Relaxed crystal structures

Sc3Te4 (R3m), relaxed in vdW-DF3-opt2:
{"group": "R3m", "cell": {"a": 4.098, "c": 40.648}, "sites": [["Sc", "3a", 0, 0, 0], ["Sc", "3a", 0, 0, 0.0892], ["Sc", "3a", 0, 0, 0.5107], ["Te", "3a", 0, 0, 0.216], ["Te", "3a", 0, 0, 0.3799], ["Te", "3a", 0, 0, 0.6291], ["Te", "3a", 0, 0, 0.7986]]}

ScTe (P63/mmc), relaxed in vdW-DF3-opt2:
{"group": "P6_3/mmc", "cell": {"a": 4.086, "c": 6.935}, "sites": [["Sc", "2a", 0, 0, 0], ["Te", "2c", "1/3", "2/3", 0.25]]}

Sc5GeTe5 (C2/m), relaxed in vdW-DF3-opt2:
{"group": "C2/m", "cell": {"a": 12.866, "b": 5.766, "c": 8.107, "beta": 108.71}, "sites": [["Sc", "2a", 0, 0, 0], ["Sc", "4i", 0.3425, 0, 0.1574], ["Sc", "4i", 0.3448, 0, 0.6846], ["Ge", "2b", 0, 0.5, 0], ["Te", "2d", 0, 0.5, 0.5], ["Te", "4i", 0.1631, 0, 0.8233], ["Te", "4i", 0.1705, 0, 0.3364]]}

Sc5SbTe4 (I4/m), relaxed in vdW-DF3-opt2:
{"group": "I4/m", "cell": {"a": 9.248, "c": 5.835}, "sites": [["Sc", "2a", 0, 0, 0], ["Sc", "8h", 0.2089, 0.3993, 0], ["Sb", "2b", 0, 0, 0.5], ["Te", "8h", 0.0967, 0.6972, 0]]}

Sc5SbTe4 (R-3m), relaxed in vdW-DF3-opt2:
{"group": "R-3m", "cell": {"a": 4.113, "c": 51.364}, "sites": [["Sb", "3a", 0, 0, 0], ["Sc", "3b", 0, 0, 0.5], ["Sc", "6c", 0, 0, 0.3645], ["Sc", "6c", 0, 0, 0.4332], ["Te", "6c", 0, 0, 0.267], ["Te", "6c", 0, 0, 0.1333]]}

Sc3AsTe2 (C2/m), relaxed in vdW-DF3-opt2:
{"group": "C2/m", "cell": {"a": 6.971, "b": 12.067, "c": 7.055, "beta": 109.26}, "sites": [["Sc", "4i", 0.2859, 0, 0.7837], ["Sc", "8j", 0.2459, 0.3217, 0.7767], ["As", "4g", 0, 0.3316, 0], ["Te", "2a", 0, 0, 0], ["Te", "2d", 0, 0.5, 0.5], ["Te", "4h", 0, 0.1588, 0.5]]}

Sc3AsTe2 (R-3m), relaxed in vdW-DF3-opt2:
{"group": "R-3m", "cell": {"a": 3.98, "c": 30.484}, "sites": [["As", "3a", 0, 0, 0], ["Sc", "3b", 0, 0, 0.5], ["Sc", "6c", 0, 0, 0.3793], ["Te", "6c", 0, 0, 0.2254]]}

Sc4SbTe3 (I4/mmm), relaxed in vdW-DF3-opt2:
{"group": "I4/mmm", "cell": {"a": 5.836, "c": 11.712}, "sites": [["Sc", "4c", 0, 0.5, 0], ["Sc", "4e", 0, 0, 0.2424], ["Sb", "2a", 0, 0, 0], ["Te", "2b", 0, 0, 0.5], ["Te", "4d", 0, 0.5, 0.25]]}

Sc4SbTe3 (P63/mmc), relaxed in vdW-DF3-opt2:
{"group": "P6_3/mmc", "cell": {"a": 4.124, "c": 27.249}, "sites": [["Sb", "2a", 0, 0, 0], ["Sc", "4f", "1/3", "2/3", 0.0582], ["Sc", "4f", "1/3", "2/3", 0.1875], ["Te", "4f", "1/3", "2/3", 0.6243], ["Te", "2b", 0, 0, 0.25]]}
